Relaxed structures from a DFT study of these cases:
- an O vacancy with added SH near the interface of amorphous Al2O3 on amorphous InGaZnO4
- an O vacancy near the interface of amorphous Al2O3 on amorphous InGaZnO4

They can include metastable forms and reference structures, such as a clean host or a free molecule. Learned potentials proposed many of the starting structures, and made any amorphous part.

A periodic cell (Al52Ga20In20O158Zn20), relaxed in r2SCAN:
270
Lattice="11 0 0 0 11 0 0 0 25.6374" pbc="T T T"
O 7.558 9.476 0.19
O 0.268 9.915 0.191
Ga 8.289 3.736 0.299
In 2.552 3.958 0.495
O 5.686 7.182 0.649
Zn 6.995 0.253 0.745
Zn 3.553 0.552 0.704
O 8.949 5.329 1.038
In 9.398 9.092 1.022
Ga 5.684 5.294 1.062
In 10.926 6.142 1.125
In 3.562 7.51 1.105
O 1.378 7.723 1.119
O 5.829 3.226 1.152
O 3.83 5.384 1.313
O 9.095 2.67 1.593
O 0.387 0.967 1.714
O 3.093 2.203 1.668
Zn 0.005 2.906 1.66
O 3.297 9.868 1.67
Zn 1.422 9.648 1.81
O 0.937 4.523 2.128
O 5.795 0.309 2.374
O 8.72 10.648 2.372
O 9.632 7.54 2.492
Ga 5.743 2.146 2.565
O 6.398 5.569 2.832
Zn 8.43 5.823 2.901
Ga 10.297 0.329 3.036
O 4.289 7.722 3.098
O 0.33 9.745 3.436
Ga 2.841 2.071 3.464
Zn 8.843 2.924 3.493
In 4.217 9.917 3.549
O 1.074 6.75 3.718
O 7.127 2.17 3.796
O 4.585 2.745 3.903
Ga 10.705 7.971 3.937
Zn 4.989 4.756 3.962
Ga 1.326 4.907 3.951
In 7.335 10.957 4.107
O 1.509 3.032 4.201
O 9.399 4.605 4.199
Zn 2.896 7.138 4.332
In 6.053 7.374 4.277
O 2.906 0.487 4.419
O 10.037 1.488 4.433
O 5.972 9.442 4.518
O 3.198 5.192 4.57
O 7.955 6.959 4.968
Zn 1.461 10.128 5.007
O 2.944 8.909 5.11
O 8.748 10.072 5.393
Ga 5.837 2.53 5.458
O 6.231 4.348 5.509
Zn 0.157 2.935 5.584
O 10.697 8.188 5.733
O 6.662 0.975 5.927
O 0.88 4.928 5.92
In 8.352 5.062 5.926
O 5.019 6.886 6.087
In 9.708 0.558 6.431
Zn 2.924 0.978 6.512
In 2.831 4.179 6.456
O 4.261 2.482 6.575
In 8.689 8.297 6.569
Zn 0.358 6.606 6.713
O 0.733 10.799 6.662
In 3.941 8.433 6.913
O 1.631 2.462 6.997
O 9.79 2.652 6.991
Zn 5.726 5.484 7.313
O 9.464 6.375 7.334
O 4.168 10.588 7.301
O 1.816 7.784 7.548
O 7.019 8.909 7.735
In 6.408 10.93 7.671
O 7.505 4.497 7.784
Ga 0.803 9.354 7.811
O 4.085 4.6 8.11
O 8.465 0.506 8.169
In 8.153 2.646 8.529
Ga 4.474 2.748 8.503
O 10.102 9.124 8.54
O 6.134 1.93 8.612
In 0.311 2.913 8.588
Zn 8.661 5.586 8.963
O 4.238 8.498 9.027
O 5.992 6.236 9.194
O 1.976 9.885 9.248
Ga 3.889 10.428 9.189
O 3.403 1.353 9.404
Zn 2.378 7.841 9.538
O 9.648 3.924 9.586
In 6.365 8.262 9.616
O 10.849 1.252 9.766
O 1.854 3.677 9.775
O 5.678 10.513 9.916
Ga 10.021 8.005 10.038
Zn 1.518 0.471 10.148
O 0.582 7.076 10.137
In 9.24 10.992 10.089
Ga 4.76 5.298 10.154
O 8.396 7.107 10.192
O 4.702 3.442 10.384
Zn 6.14 1.486 10.574
O 8.091 1.746 10.626
O 3.238 6.401 10.643
In 1.346 5.335 10.88
Ga 3.046 2.712 10.965
O 9.931 9.379 11.333
In 9.47 3.046 11.605
O 2.09 1.319 11.753
Zn 7.568 6.288 11.837
O 3.378 9.266 11.782
O 5.447 5.911 11.917
Ga 4.285 7.493 11.916
O 5.948 8.475 11.956
Zn 5.09 10.298 12.111
O 5.194 1.203 12.235
O 0.107 4.247 12.159
O 8.147 4.518 12.347
O 2.801 4.026 12.37
O 10.074 1.244 12.771
Ga 0.887 1.037 13.088
Ga 9.898 8.715 13.062
O 8.333 7.633 13.185
Zn 4.249 4.995 13.285
O 0.66 7.959 13.334
Ga 2.344 9.003 13.303
Al 1.318 3.904 13.36
O 3.398 7.28 13.513
Ga 5.849 1.936 13.738
Ga 6.761 8.433 13.741
O 5.649 3.772 13.829
Al 7.401 4.05 13.831
O 1.389 10.525 13.94
O 7.715 2.293 14.028
O 6.341 10.192 14.042
O 1.083 2.449 14.236
O 1.55 5.261 14.364
O 9.524 9.78 14.521
In 9.196 0.915 14.725
Al 0.89 6.834 14.703
O 3.222 9.255 15.04
O 7.512 5.33 15.064
O 5.842 7.536 15.207
O 10.078 4.375 15.322
O 4.186 5.674 15.312
Al 3.792 7.543 15.348
O 5.231 1.375 15.41
O 10.358 7.087 15.494
Al 1.948 10.312 15.699
Al 6.153 10.857 15.663
O 2.923 3.368 15.85
Al 2.549 5.116 15.925
Al 5.858 5.64 15.862
Al 8.931 6.115 15.925
O 2.116 6.982 15.946
Al 1.217 2.441 16.044
Al 9.866 8.783 15.972
O 7.801 0.202 16.23
O 2.099 0.933 16.298
O 10.369 1.827 16.272
O 0.264 4.198 16.275
Al 4.467 2.704 16.422
O 8.314 7.935 16.352
O 0.442 9.543 16.398
O 5.67 4.008 16.743
O 5.58 9.642 16.771
Al 9.625 3.386 16.887
Al 6.627 8.104 16.927
O 7.946 2.713 17.302
O 4.059 7.619 17.304
O 8.812 5.036 17.357
O 6.541 6.279 17.435
O 2.717 10.079 17.64
Al 7.152 4.263 17.696
O 2.409 5.156 17.734
Al 7.851 1.034 17.794
Al 4.225 9.264 17.837
O 4.186 1.873 17.937
O 1.384 2.534 18.024
Al 2.541 0.981 18.137
Al 0.934 9.496 18.12
Al 2.697 6.839 18.197
O 6.414 0.458 18.64
O 10.17 3.36 18.639
Al 1.12 4.271 18.639
O 1.335 7.864 18.589
O 10.176 9.019 18.648
O 6.801 8.457 18.703
O 9.306 0.724 18.759
Al 10.848 1.722 18.841
O 0.867 0.15 18.851
O 0.035 5.651 18.9
Al 7.17 6.731 19.176
Al 9.37 4.968 19.283
Al 10.648 7.354 19.316
O 7.386 4.649 19.407
O 8.894 6.754 19.432
Al 5.045 1.445 19.48
O 4.542 9.291 19.617
Al 9.45 10.224 19.703
Al 6.363 9.899 19.808
O 3.271 0.808 19.895
O 3.428 6.676 19.854
O 1.889 4.172 20.299
O 5.908 6.344 20.366
O 0.467 1.845 20.533
O 5.91 2.735 20.458
O 7.958 10.171 20.545
Al 4.799 7.705 20.709
Al 0.999 0.12 20.767
Al 6.096 4.571 20.808
O 2.056 9.671 20.842
O 5.515 0.291 20.88
O 9.745 4.636 20.998
Al 2.934 5.442 21.001
O 0.065 7.409 21.034
Al 3.747 10.4 20.967
O 10.434 10.348 21.112
O 6.18 8.729 21.431
Al 1.332 2.976 21.497
O 4.341 4.538 21.626
Al 6.546 1.602 21.823
Al 1.637 8.103 21.77
Al 0.035 5.725 21.853
O 3.602 8.179 21.991
O 1.825 6.231 22.12
O 8.213 2.293 22.242
Al 7.55 9.571 22.16
O 7.142 4.814 22.309
Al 8.804 4.133 22.407
O 2.705 2.401 22.498
O 1.025 0.378 22.572
O 0.495 3.973 22.641
O 3.858 10.871 22.779
Al 4.125 3.354 22.93
Al 10.593 10.198 22.899
O 6.948 0.066 23.011
O 9.037 9.047 22.996
O 5.584 2.371 23.133
O 9.776 5.894 23.131
Al 2.482 0.816 23.333
O 0.748 8.794 23.266
O 4.99 6.385 23.611
Al 4.134 7.867 23.631
Al 6.555 5.737 23.711
Al 9.264 7.43 23.767
Al 5.332 10.793 23.78
Al 8.679 1.689 23.865
O 9.985 0.517 24.173
O 9.304 3.499 24.168
O 7.556 7.146 24.177
O 5.356 9.079 24.229
Al 0.084 3.943 24.321
O 4.038 3.458 24.692
O 2.833 8.055 24.773
O 2.154 0.547 24.995
Al 5.697 2.62 25.024
Al 1.043 8.378 25.006
O 6.689 4.587 25.083
O 5.19 0.789 25.249
O 7.493 1.934 25.183
O 0.988 5.17 25.174
O 10.252 7.661 25.222
Al 6.551 8.205 25.201
O 0.578 2.589 25.336
Al 0.435 0.757 25.494
